Relaxed structures from a DFT study of these cases:
- MoO2Cl2 adsorbed on a full inhibitor layer of pyridine (bound by pyridine → C5H4N* + ½ H2; 4.7 per nm²) on bare W(110)
- the reaction MoO2Cl2 → MoOCl2* + O* at a full inhibitor layer of pyridine (bound by pyridine → C5H4N* + ½ H2; 4.7 per nm²) on bare W(110)
- the reaction MoO2Cl2 → MoO2Cl2* (between the inhibitors) at a full inhibitor layer of pyridine (bound by pyridine → C5H4N* + ½ H2; 4.7 per nm²) on bare W(110)
- the reaction MoO2Cl2 → MoO2Cl* + Cl* at a full inhibitor layer of pyridine (bound by pyridine → C5H4N* + ½ H2; 4.7 per nm²) on bare W(110)
- MoO2Cl2 adsorbed on a full inhibitor layer of pyridine (bound by pyridine → C5H4N* + ½ H2; 4.7 per nm²), less one molecule per cell, on bare W(110)
- the reaction [C5H4N]* + MoO2Cl2 → Cl* + [C5H4N]MoO2Cl* at a full inhibitor layer of pyridine (bound by pyridine → C5H4N* + ½ H2; 4.7 per nm²), less one molecule per cell, on bare W(110)
- the reaction MoO2Cl2 → MoOCl2* + O* at a full inhibitor layer of pyridine (bound by pyridine → C5H4N* + ½ H2; 4.7 per nm²), less one molecule per cell, on bare W(110)
- the reaction MoO2Cl2 → MoO2Cl2* (between the inhibitors) at a full inhibitor layer of pyridine (bound by pyridine → C5H4N* + ½ H2; 4.7 per nm²), less one molecule per cell, on bare W(110)

They can include metastable forms and reference structures, such as a clean host or a free molecule. Learned potentials proposed many of the starting structures, and made any amorphous part.

A slab (C30Cl2H24MoN6O2W84), relaxed in r2SCAN+rVV10 with the first 42 atoms held:
149
Lattice="12.9382 0 0 -5.9863 11.47 0 0 0 27.5" pbc="T T F"
W 3.862 0.273 6
W 11.586 0.819 6
W 6.373 1.365 6
W 1.159 1.912 6
W 8.883 2.458 6
W 3.669 3.004 6
W -1.545 3.55 6
W 6.179 4.096 6
W 0.965 4.643 6
W 8.69 5.189 6
W 3.476 5.735 6
W -1.738 6.281 6
W 5.986 6.827 6
W 0.772 7.374 6
W 8.497 7.92 6
W 3.283 8.466 6
W -1.931 9.012 6
W 5.793 9.558 6
W 0.579 10.104 6
W -4.635 10.651 6
W 3.09 11.197 6
W 0 0 8.235
W 7.724 0.546 8.235
W 2.51 1.092 8.235
W 10.235 1.639 8.235
W 5.021 2.185 8.235
W -0.193 2.731 8.235
W 7.531 3.277 8.235
W 2.317 3.823 8.235
W 10.042 4.37 8.235
W 4.828 4.916 8.235
W -0.386 5.462 8.235
W 7.338 6.008 8.235
W 2.124 6.554 8.235
W -3.09 7.101 8.235
W 4.635 7.647 8.235
W -0.579 8.193 8.235
W 7.145 8.739 8.235
W 1.931 9.285 8.235
W -3.283 9.832 8.235
W 4.441 10.378 8.235
W -0.772 10.924 8.235
W 3.669 3.027 10.446
W -1.943 9.029 10.417
W 5.801 9.542 10.427
W -4.64 10.626 10.437
W 3.85 0.282 10.464
W 11.577 0.809 10.483
W 6.367 1.367 10.475
W 1.162 1.914 10.48
W 8.863 2.446 10.473
W -1.537 3.544 10.477
W 6.211 4.109 10.474
W 0.968 4.654 10.497
W 8.699 5.196 10.489
W 3.477 5.736 10.47
W -1.736 6.291 10.497
W 5.988 6.836 10.477
W 0.757 7.378 10.47
W 8.495 7.907 10.498
W 3.278 8.459 10.495
W 0.587 10.112 10.487
W 3.102 11.191 10.454
W 2.497 1.104 12.579
W 5.026 2.19 12.626
W 9.937 4.315 12.649
W 4.823 4.92 12.61
W 4.63 7.65 12.644
W 4.472 10.346 12.631
W 6.948 11.443 12.637
W 7.834 0.547 12.722
W 10.271 1.649 12.69
W -0.133 2.766 12.668
W 7.5 3.237 12.666
W 2.36 3.786 12.676
W -0.386 5.402 12.747
W 2.04 6.631 12.711
W -3.029 7.153 12.713
W -0.528 8.296 12.654
W 7.108 8.725 12.682
W 1.909 9.362 12.743
W -3.249 9.844 12.68
W -0.831 10.905 12.654
W 7.332 5.994 12.817
O -2.147 5.649 13.904
C 3.556 6.217 14.211
N 5.424 0.799 14.299
C 6.651 1.558 14.275
N 3.453 4.786 14.332
C -0.236 1.157 14.414
N 11.508 1.902 14.467
N 0.571 6.206 14.47
C 0.235 7.567 14.519
C 2.495 10.562 14.565
N 3.887 10.56 14.639
O 7.338 6.046 14.747
N 7.724 8.968 14.725
C -3.878 9.276 14.663
Mo 9.074 5.47 15.025
C 4.064 6.947 15.334
H 3.974 8.031 15.317
H 3.758 0.153 15.362
H 1.506 0.59 15.542
C 4.669 0.73 15.461
C 7.034 2.158 15.512
H 3.801 3.117 15.517
C 3.941 4.189 15.477
H 1.081 4.446 15.457
C 0.583 1.159 15.584
C 11.168 2.569 15.621
H 7.975 2.687 15.551
H 10.229 3.112 15.58
C 0.931 5.509 15.601
H 5.617 10.701 15.748
H 0.74 10.861 15.743
C 0.328 8.176 15.799
H 6.08 8.425 15.827
H -2.104 9.504 15.84
C 4.538 10.701 15.804
C 1.812 10.774 15.77
C 7.112 8.732 15.892
H -0.011 9.194 15.889
C -3.173 9.348 15.875
C 4.58 6.302 16.428
C 4.522 4.894 16.49
Cl -2.301 6.366 16.548
C 5.084 1.287 16.629
C 0.198 1.789 16.74
C 6.298 2.02 16.656
C -1.011 2.519 16.752
C 1.071 6.124 16.803
C 0.757 7.498 16.904
C 2.47 10.915 16.98
C 3.862 10.868 16.997
Cl 8.203 4.617 17.112
C 7.768 8.856 17.101
C -3.815 9.177 17.088
H 4.917 4.361 17.344
H 4.992 6.861 17.26
H 4.473 1.169 17.515
H 0.817 1.736 17.628
H 6.662 2.469 17.57
H -1.354 3.054 17.629
H 1.367 5.546 17.668
H 0.796 7.994 17.868
H 4.427 10.99 17.913
H 1.907 11.091 17.889
H 7.238 8.66 18.024
H -3.255 9.233 18.014

A slab (C30Cl2H24MoN6O2W84), relaxed in r2SCAN+rVV10 with the first 42 atoms held:
149
Lattice="12.9382 0 0 -5.9863 11.47 0 0 0 27.5" pbc="T T F"
W 3.862 0.273 6
W 11.586 0.819 6
W 6.373 1.365 6
W 1.159 1.912 6
W 8.883 2.458 6
W 3.669 3.004 6
W -1.545 3.55 6
W 6.179 4.096 6
W 0.965 4.643 6
W 8.69 5.189 6
W 3.476 5.735 6
W -1.738 6.281 6
W 5.986 6.827 6
W 0.772 7.374 6
W 8.497 7.92 6
W 3.283 8.466 6
W -1.931 9.012 6
W 5.793 9.558 6
W 0.579 10.104 6
W -4.635 10.651 6
W 3.09 11.197 6
W 0 0 8.235
W 7.724 0.546 8.235
W 2.51 1.092 8.235
W 10.235 1.639 8.235
W 5.021 2.185 8.235
W -0.193 2.731 8.235
W 7.531 3.277 8.235
W 2.317 3.823 8.235
W 10.042 4.37 8.235
W 4.828 4.916 8.235
W -0.386 5.462 8.235
W 7.338 6.008 8.235
W 2.124 6.554 8.235
W -3.09 7.101 8.235
W 4.635 7.647 8.235
W -0.579 8.193 8.235
W 7.145 8.739 8.235
W 1.931 9.285 8.235
W -3.283 9.832 8.235
W 4.441 10.378 8.235
W -0.772 10.924 8.235
W 5.806 9.546 10.439
W 3.107 11.195 10.442
W 3.862 0.276 10.469
W 11.579 0.802 10.475
W 6.372 1.369 10.47
W 1.164 1.903 10.463
W 8.882 2.472 10.476
W 3.67 3.036 10.45
W -1.533 3.542 10.467
W 6.2 4.109 10.474
W 0.978 4.652 10.478
W 8.692 5.212 10.478
W 3.492 5.74 10.47
W -1.751 6.262 10.483
W 5.975 6.839 10.483
W 0.746 7.378 10.467
W 8.491 7.917 10.497
W 3.276 8.461 10.481
W -1.924 9.004 10.473
W 0.581 10.119 10.481
W -4.631 10.624 10.455
W 2.513 1.109 12.57
W 5.041 2.208 12.619
W -0.112 2.724 12.642
W 7.524 3.276 12.613
W 2.333 3.809 12.622
W 4.588 7.65 12.638
W -0.557 8.244 12.643
W 4.462 10.357 12.647
W 6.952 11.464 12.648
W 7.829 0.578 12.711
W 10.283 1.605 12.671
W 10.038 4.327 12.741
W 4.815 4.9 12.681
W -0.395 5.4 12.686
W 7.314 6.021 12.733
W 2.015 6.659 12.699
W 7.099 8.725 12.721
W 1.886 9.391 12.678
W -3.27 9.899 12.706
W -0.827 10.932 12.694
W -3.065 7.129 12.763
N 5.467 0.884 14.335
C 6.718 1.601 14.263
N 3.238 5.043 14.266
C 3.609 6.44 14.256
C -0.334 1.2 14.435
C 0.539 6.703 14.416
C 2.415 10.501 14.55
N 11.29 1.645 14.588
O 10.045 4.144 14.694
C -3.962 9.504 14.705
N 3.802 10.465 14.661
N -0.197 5.576 14.762
O -3.003 7.026 14.781
N 7.686 9.055 14.784
Mo 8.862 5.57 14.865
Cl 6.473 5.604 15.125
H 1.112 8.626 15.162
H 3.734 0.497 15.417
H 1.549 0.942 15.424
C 7.091 2.363 15.415
H 8.063 2.844 15.415
H 2.699 3.378 15.402
C 0.521 7.75 15.357
C 4.662 1.055 15.452
C 2.974 4.424 15.48
C 3.727 7.075 15.53
H 3.982 8.128 15.533
C 0.519 1.253 15.561
H 0.606 10.708 15.682
C 1.686 10.658 15.744
C 10.83 1.969 15.822
H -2.179 9.864 15.845
H 5.496 10.517 15.834
H 9.788 2.227 15.899
H 6.131 8.306 15.914
C -3.228 9.597 15.902
C 4.414 10.532 15.853
C -0.723 5.394 15.963
C 7.134 8.709 15.959
H -1.262 4.472 16.125
C 5.043 1.798 16.529
C 6.293 2.464 16.522
C -0.066 7.586 16.613
C 3.051 5.077 16.668
C 3.455 6.434 16.702
C 0.047 1.606 16.811
C 11.638 1.95 16.939
C -0.649 6.38 16.946
C 3.701 10.631 17.034
C 2.31 10.709 16.979
C -3.802 9.278 17.118
C 7.817 8.823 17.152
Cl 8.902 5.135 17.295
H -0.015 8.399 17.331
H 4.377 1.865 17.381
H 6.621 3.058 17.367
H 2.814 4.54 17.577
H 3.524 6.964 17.645
H 0.702 1.593 17.675
H 11.203 2.211 17.896
H -1.102 6.196 17.911
H 1.725 10.824 17.884
H -3.222 9.338 18.032
H 4.239 10.681 17.972
H 7.344 8.512 18.074

A slab (C30H24N6W84), relaxed in r2SCAN+rVV10 with the first 42 atoms held:
144
Lattice="12.9382 0 0 -5.9863 11.47 0 0 0 25" pbc="T T F"
W 3.862 0.273 6
W 11.586 0.819 6
W 6.373 1.365 6
W 1.159 1.912 6
W 8.883 2.458 6
W 3.669 3.004 6
W -1.545 3.55 6
W 6.179 4.096 6
W 0.965 4.643 6
W 8.69 5.189 6
W 3.476 5.735 6
W -1.738 6.281 6
W 5.986 6.827 6
W 0.772 7.374 6
W 8.497 7.92 6
W 3.283 8.466 6
W -1.931 9.012 6
W 5.793 9.558 6
W 0.579 10.104 6
W -4.635 10.651 6
W 3.09 11.197 6
W 0 0 8.235
W 7.724 0.546 8.235
W 2.51 1.092 8.235
W 10.235 1.639 8.235
W 5.021 2.185 8.235
W -0.193 2.731 8.235
W 7.531 3.277 8.235
W 2.317 3.823 8.235
W 10.042 4.37 8.235
W 4.828 4.916 8.235
W -0.386 5.462 8.235
W 7.338 6.008 8.235
W 2.124 6.554 8.235
W -3.09 7.101 8.235
W 4.635 7.647 8.235
W -0.579 8.193 8.235
W 7.145 8.739 8.235
W 1.931 9.285 8.235
W -3.283 9.832 8.235
W 4.441 10.378 8.235
W -0.772 10.924 8.235
W -1.936 9.037 10.407
W 3.861 0.284 10.469
W 11.58 0.825 10.506
W 6.366 1.361 10.473
W 1.149 1.897 10.488
W 8.87 2.429 10.502
W 3.661 3.025 10.454
W -1.549 3.545 10.482
W 6.197 4.08 10.461
W 0.959 4.66 10.497
W 8.691 5.179 10.47
W 3.471 5.725 10.483
W -1.742 6.305 10.476
W 5.986 6.819 10.477
W 0.759 7.378 10.466
W 8.505 7.918 10.483
W 3.281 8.447 10.474
W 5.819 9.562 10.483
W 0.585 10.114 10.482
W -4.642 10.636 10.457
W 3.11 11.187 10.465
W 2.507 1.112 12.591
W 5.05 2.161 12.631
W 10.022 4.398 12.583
W 7.337 5.99 12.632
W -3.095 7.075 12.619
W 4.626 7.613 12.648
W -0.588 8.241 12.649
W -3.27 9.877 12.633
W 4.423 10.33 12.608
W 7.777 0.577 12.735
W -0.139 2.801 12.656
W 7.517 3.295 12.653
W 2.352 3.79 12.677
W 4.863 4.906 12.652
W -0.389 5.435 12.722
W 2.063 6.631 12.708
W 7.107 8.669 12.668
W 1.9 9.335 12.664
W -0.825 10.892 12.686
W 10.256 1.614 12.787
W 6.962 11.437 12.799
C 3.662 6.22 14.227
C 6.606 1.577 14.271
N 3.423 4.79 14.321
C 2.824 10.466 14.278
N 9.343 0.321 14.415
N 5.442 0.744 14.373
N 11.639 2.19 14.417
C -4.342 9.391 14.411
C -0.221 1.289 14.473
N 0.436 6.241 14.546
N 7.317 9.979 14.454
C -0.097 7.532 14.574
H 10.663 3.842 15.255
H 4.394 7.93 15.35
C 6.94 2.366 15.424
H 7.795 3.035 15.359
C -1.48 3.121 15.43
C 4.195 6.863 15.399
H 2.246 8.697 15.362
H 3.432 3.094 15.525
C 3.673 4.15 15.526
H -2.958 8.164 15.524
C 2.595 9.716 15.478
H 5.54 10.286 15.503
C 4.76 0.665 15.572
H 1.225 4.616 15.559
C -3.934 8.64 15.56
C 6.517 9.821 15.567
H -2.064 11.445 15.562
H 1.393 0.6 15.735
C 9.454 0.819 15.705
C 0.567 1.302 15.675
C 0.852 5.622 15.688
H 9.745 1.851 15.778
C -0.239 8.147 15.847
H -0.671 9.141 15.885
C 6.248 2.254 16.595
C -0.771 3.077 16.59
C 4.148 4.798 16.621
C 4.443 6.185 16.556
C 5.15 1.356 16.678
C 0.276 2.129 16.723
C 8.231 8.573 16.687
C 6.951 9.18 16.687
C 2.797 10.225 16.724
C 9.221 0.096 16.828
C 0.764 6.23 16.908
C 0.182 7.515 16.99
H -0.988 3.793 17.37
H 4.853 6.702 17.415
H 6.54 2.841 17.457
H 4.301 4.235 17.533
H 4.601 1.225 17.602
H 0.862 2.09 17.634
H 8.581 8.038 17.563
H 6.302 9.134 17.553
H 2.617 9.617 17.604
H 9.364 0.576 17.788
H 1.124 5.712 17.787
H 0.07 7.999 17.954

A slab (C30Cl2H24MoN6O2W84), relaxed in r2SCAN+rVV10 with the first 42 atoms held:
149
Lattice="12.9382 0 0 -5.9863 11.47 0 0 0 27.5" pbc="T T F"
W 3.862 0.273 6
W 11.586 0.819 6
W 6.373 1.365 6
W 1.159 1.912 6
W 8.883 2.458 6
W 3.669 3.004 6
W -1.545 3.55 6
W 6.179 4.096 6
W 0.965 4.643 6
W 8.69 5.189 6
W 3.476 5.735 6
W -1.738 6.281 6
W 5.986 6.827 6
W 0.772 7.374 6
W 8.497 7.92 6
W 3.283 8.466 6
W -1.931 9.012 6
W 5.793 9.558 6
W 0.579 10.104 6
W -4.635 10.651 6
W 3.09 11.197 6
W 0 0 8.235
W 7.724 0.546 8.235
W 2.51 1.092 8.235
W 10.235 1.639 8.235
W 5.021 2.185 8.235
W -0.193 2.731 8.235
W 7.531 3.277 8.235
W 2.317 3.823 8.235
W 10.042 4.37 8.235
W 4.828 4.916 8.235
W -0.386 5.462 8.235
W 7.338 6.008 8.235
W 2.124 6.554 8.235
W -3.09 7.101 8.235
W 4.635 7.647 8.235
W -0.579 8.193 8.235
W 7.145 8.739 8.235
W 1.931 9.285 8.235
W -3.283 9.832 8.235
W 4.441 10.378 8.235
W -0.772 10.924 8.235
W -1.521 3.538 10.448
W -1.94 9.024 10.435
W 5.801 9.537 10.447
W -4.627 10.637 10.435
W 3.104 11.187 10.443
W 3.857 0.279 10.475
W 11.585 0.801 10.472
W 6.376 1.366 10.473
W 1.169 1.912 10.47
W 8.872 2.437 10.465
W 3.678 3.031 10.465
W 6.199 4.109 10.491
W 0.965 4.657 10.489
W 8.679 5.201 10.471
W 3.468 5.733 10.504
W -1.743 6.297 10.498
W 5.959 6.836 10.481
W 0.749 7.378 10.466
W 8.495 7.917 10.515
W 3.259 8.464 10.463
W 0.579 10.113 10.479
W 10.025 4.304 12.549
W 2.513 1.117 12.577
W 5.074 2.155 12.641
W 4.458 10.372 12.618
W 6.937 11.461 12.632
W 7.834 0.545 12.708
W 10.29 1.632 12.681
W -0.142 2.766 12.656
W 7.564 3.257 12.696
W 2.334 3.793 12.662
W 4.834 4.781 12.745
W -0.421 5.405 12.731
W 2.012 6.644 12.71
W -3.039 7.105 12.746
W 4.564 7.59 12.663
W -0.525 8.297 12.674
W 7.174 8.831 12.721
W 1.906 9.336 12.699
W -3.23 9.86 12.711
W -0.814 10.915 12.692
W 7.311 6.057 12.778
O 6.192 7.479 13.798
O -2.172 5.618 13.995
C 6.765 1.478 14.336
C 3.477 6.258 14.276
N 5.481 0.827 14.364
C -0.22 1.159 14.413
N 3.276 4.825 14.354
N 11.538 1.927 14.456
Mo 8.784 5.159 14.546
N 0.459 6.198 14.515
C 2.475 10.408 14.539
C -0.006 7.505 14.599
N 3.858 10.541 14.642
N 7.8 9.182 14.787
C -3.816 9.513 14.763
Cl 6.344 4.983 14.98
H 3.723 0.457 15.405
H 0.875 4.377 15.419
C 4.698 0.917 15.502
C 3.73 6.941 15.507
H 3.802 8.024 15.475
H 1.487 0.527 15.561
C 0.577 1.117 15.597
C 7.223 2.034 15.571
H 8.234 2.422 15.604
C 11.211 2.605 15.607
H 3.208 3.133 15.558
H 10.329 3.228 15.55
C 3.379 4.202 15.586
C 0.59 5.401 15.618
H 0.661 10.466 15.653
C 1.736 10.495 15.727
H 6.133 8.549 15.822
C 4.459 10.729 15.828
H 5.534 10.847 15.806
C -0.197 8.005 15.908
C 7.158 8.879 15.923
H -0.531 9.02 16.02
C -3.158 9.594 16
H -2.116 9.87 16.01
C 5.146 1.487 16.653
C 6.453 2.038 16.7
C 3.652 4.876 16.732
C 3.832 6.283 16.698
C 0.175 1.716 16.763
C -1.009 2.489 16.759
Cl 9.169 5.25 16.918
C 0.325 5.865 16.871
C -0.064 7.208 17.016
C 2.35 10.653 16.957
C 3.74 10.774 17.007
C 7.783 8.949 17.153
C -3.815 9.326 17.187
H 4.495 1.503 17.519
H 6.845 2.459 17.619
H -1.357 3.018 17.637
H 4.015 6.834 17.613
H 0.763 1.611 17.668
H 3.714 4.326 17.662
H 0.414 5.202 17.721
H 1.755 10.713 17.861
H 4.266 10.924 17.941
H -0.291 7.604 18
H 7.237 8.689 18.05
H -3.286 9.385 18.132

A slab (C30Cl2H24MoN6O2W84), relaxed in r2SCAN+rVV10 with the first 42 atoms held:
149
Lattice="12.9382 0 0 -5.9863 11.47 0 0 0 27.5" pbc="T T F"
W 3.862 0.273 6
W 11.586 0.819 6
W 6.373 1.365 6
W 1.159 1.912 6
W 8.883 2.458 6
W 3.669 3.004 6
W -1.545 3.55 6
W 6.179 4.096 6
W 0.965 4.643 6
W 8.69 5.189 6
W 3.476 5.735 6
W -1.738 6.281 6
W 5.986 6.827 6
W 0.772 7.374 6
W 8.497 7.92 6
W 3.283 8.466 6
W -1.931 9.012 6
W 5.793 9.558 6
W 0.579 10.104 6
W -4.635 10.651 6
W 3.09 11.197 6
W 0 0 8.235
W 7.724 0.546 8.235
W 2.51 1.092 8.235
W 10.235 1.639 8.235
W 5.021 2.185 8.235
W -0.193 2.731 8.235
W 7.531 3.277 8.235
W 2.317 3.823 8.235
W 10.042 4.37 8.235
W 4.828 4.916 8.235
W -0.386 5.462 8.235
W 7.338 6.008 8.235
W 2.124 6.554 8.235
W -3.09 7.101 8.235
W 4.635 7.647 8.235
W -0.579 8.193 8.235
W 7.145 8.739 8.235
W 1.931 9.285 8.235
W -3.283 9.832 8.235
W 4.441 10.378 8.235
W -0.772 10.924 8.235
W 8.474 7.92 10.444
W 0.556 10.109 10.443
W 3.879 0.275 10.453
W 11.583 0.82 10.488
W 6.379 1.367 10.479
W 1.159 1.919 10.461
W 8.879 2.468 10.457
W 3.683 3.002 10.462
W -1.545 3.556 10.474
W 6.199 4.091 10.456
W 0.968 4.642 10.457
W 8.701 5.2 10.491
W 3.473 5.732 10.497
W -1.727 6.275 10.473
W 5.983 6.814 10.477
W 0.75 7.392 10.459
W 3.278 8.465 10.514
W -1.945 9.012 10.484
W 5.746 9.554 10.465
W -4.63 10.658 10.475
W 3.091 11.185 10.489
W 7.719 0.555 12.603
W 10.251 1.686 12.647
W 5.014 2.248 12.65
W -0.362 5.501 12.631
W 7.135 8.767 12.595
W -0.773 10.906 12.628
W 2.54 1.078 12.666
W -0.147 2.72 12.691
W 7.53 3.294 12.663
W 2.329 3.837 12.725
W 10.053 4.318 12.669
W 4.848 4.952 12.683
W 7.368 5.978 12.672
W 2.108 6.529 12.685
W -3.105 7.167 12.682
W -0.56 8.203 12.66
W 1.914 9.276 12.664
W -3.255 9.827 12.653
W 6.969 11.417 12.662
W 4.676 7.663 12.758
W 4.456 10.412 12.776
C 6.798 1.877 14.248
N 5.888 0.759 14.273
C 0.81 1.111 14.308
C -1.618 6.711 14.253
N 8.344 6.984 14.345
C 8.472 8.425 14.261
N -1.922 5.305 14.35
C 4.282 6.022 14.513
N 4.281 8.973 14.507
C 2.96 9.422 14.505
N 2.964 6.447 14.608
C 0.892 3.558 14.668
C 2.196 1.027 14.802
C 2.968 2.238 14.808
N 0.094 2.348 14.751
Cl 10.471 0.654 14.856
C 2.319 3.528 14.877
H 0.4 4.414 15.12
H 2.568 0.173 15.348
H 3.961 2.213 15.25
H -1.035 8.442 15.414
H -1.249 10.936 15.438
C 5.444 0.287 15.504
C 7.266 2.344 15.522
H 8.04 3.105 15.508
H 2.755 4.263 15.535
C -1.203 7.368 15.459
C -4.345 9.127 15.499
H -4.426 10.203 15.471
H 10.739 3.662 15.597
C -1.861 4.692 15.584
H 8.326 5.296 15.552
H 6.012 5.455 15.646
C 8.414 6.375 15.582
H 6.068 8.728 15.55
C 4.979 5.769 15.714
C 5.032 9.02 15.656
C 2.42 9.873 15.738
H 1.403 10.245 15.738
C 2.384 6.65 15.813
H 1.376 7.04 15.788
Mo -0.422 1.453 16.575
C -1.066 6.695 16.642
C 5.849 0.806 16.689
C 6.812 1.849 16.707
C -1.417 5.324 16.706
C 8.528 7.073 16.743
C -4.338 8.488 16.708
C 4.494 9.399 16.849
C 4.346 5.855 16.94
C 3.15 9.825 16.895
C 3.028 6.326 16.985
O 6.788 11.291 16.996
O 11.111 2.05 17.332
H -0.751 7.221 17.536
H 5.446 0.397 17.607
H 7.201 2.224 17.645
H -1.387 4.768 17.634
H -4.343 9.068 17.622
Cl 1.232 2.569 17.738
H 8.544 6.533 17.681
H 5.121 9.406 17.729
H 2.714 10.147 17.834
H 4.867 5.585 17.851
H 2.507 6.449 17.926

A slab (C30Cl2H24MoN6O2W84), relaxed in r2SCAN+rVV10 with the first 42 atoms held:
149
Lattice="12.9382 0 0 -5.9863 11.47 0 0 0 27.5" pbc="T T F"
W 3.862 0.273 6
W 11.586 0.819 6
W 6.373 1.365 6
W 1.159 1.912 6
W 8.883 2.458 6
W 3.669 3.004 6
W -1.545 3.55 6
W 6.179 4.096 6
W 0.965 4.643 6
W 8.69 5.189 6
W 3.476 5.735 6
W -1.738 6.281 6
W 5.986 6.827 6
W 0.772 7.374 6
W 8.497 7.92 6
W 3.283 8.466 6
W -1.931 9.012 6
W 5.793 9.558 6
W 0.579 10.104 6
W -4.635 10.651 6
W 3.09 11.197 6
W 0 0 8.235
W 7.724 0.546 8.235
W 2.51 1.092 8.235
W 10.235 1.639 8.235
W 5.021 2.185 8.235
W -0.193 2.731 8.235
W 7.531 3.277 8.235
W 2.317 3.823 8.235
W 10.042 4.37 8.235
W 4.828 4.916 8.235
W -0.386 5.462 8.235
W 7.338 6.008 8.235
W 2.124 6.554 8.235
W -3.09 7.101 8.235
W 4.635 7.647 8.235
W -0.579 8.193 8.235
W 7.145 8.739 8.235
W 1.931 9.285 8.235
W -3.283 9.832 8.235
W 4.441 10.378 8.235
W -0.772 10.924 8.235
W 8.476 7.915 10.442
W 5.754 9.565 10.449
W 3.87 0.27 10.46
W 11.585 0.827 10.485
W 6.366 1.364 10.478
W 1.159 1.92 10.469
W 8.876 2.451 10.485
W 3.666 2.995 10.454
W -1.538 3.561 10.467
W 6.193 4.089 10.46
W 0.971 4.639 10.463
W 8.702 5.199 10.483
W 3.474 5.729 10.498
W -1.726 6.271 10.471
W 5.984 6.821 10.469
W 0.752 7.389 10.456
W 3.27 8.464 10.505
W -1.944 9.01 10.484
W 0.56 10.125 10.464
W -4.633 10.656 10.478
W 3.082 11.188 10.495
W 10.259 1.727 12.614
W 4.996 2.25 12.616
W 7.536 3.293 12.642
W -0.362 5.494 12.63
W 7.148 8.771 12.588
W -0.763 10.896 12.641
W 7.74 0.521 12.713
W 2.55 1.034 12.675
W -0.158 2.71 12.73
W 2.335 3.82 12.71
W 10.06 4.311 12.679
W 4.849 4.969 12.682
W 7.364 5.962 12.675
W 2.104 6.519 12.708
W -3.107 7.155 12.675
W 4.695 7.66 12.738
W -0.557 8.199 12.66
W 1.906 9.213 12.679
W -3.248 9.816 12.66
W 4.482 10.389 12.715
W 6.946 11.44 12.677
C 6.55 1.991 14.223
C -1.632 6.688 14.24
N 6.028 0.642 14.287
C 8.436 8.316 14.264
N -1.863 5.266 14.355
N 8.346 6.88 14.354
C 0.794 1.093 14.455
C 4.296 6.159 14.495
N 4.267 9.033 14.474
C 2.886 9.2 14.549
Cl 9.453 0.612 14.594
N 2.926 6.355 14.642
C 1.055 3.555 14.724
C 3.055 2.134 14.816
N 0.2 2.418 14.787
C 2.229 0.974 14.852
C 2.477 3.456 14.871
H 4.063 2.055 15.216
H 0.604 4.438 15.163
H 2.601 0.089 15.346
H 7.188 3.648 15.436
C -1.218 7.377 15.426
H -1.127 8.458 15.369
H 6.13 9.094 15.406
C 5.74 0.102 15.534
C 6.819 2.63 15.479
H 2.991 4.181 15.48
H 8.48 5.184 15.547
C -4.283 9.015 15.49
H -4.34 10.09 15.474
H -0.718 10.597 15.496
H 10.946 3.612 15.618
C -1.727 4.664 15.592
H 6.132 5.882 15.558
C 8.521 6.266 15.578
C 5.067 9.207 15.577
C 5.061 5.981 15.661
C 2.339 9.435 15.835
C 2.361 6.402 15.863
H 1.301 6.621 15.889
H 1.265 9.529 15.918
Mo -0.034 1.163 16.504
C -1.025 6.727 16.612
C 5.992 0.745 16.702
O 11.226 1.142 16.731
C 6.579 2.036 16.681
C -1.299 5.338 16.695
C 8.685 6.962 16.732
C -4.198 8.378 16.695
C 4.544 9.491 16.803
C 4.467 5.933 16.914
C 3.145 9.588 16.935
C 3.093 6.161 17.009
O -5.341 11.191 17.137
H -0.729 7.278 17.498
H 5.724 0.266 17.635
H 6.787 2.56 17.606
H -1.211 4.803 17.63
H -4.139 8.963 17.604
H 5.213 9.645 17.64
H 8.776 6.42 17.665
H 5.062 5.749 17.8
Cl 0.875 2.792 17.874
H 2.709 9.805 17.905
H 2.585 6.161 17.966
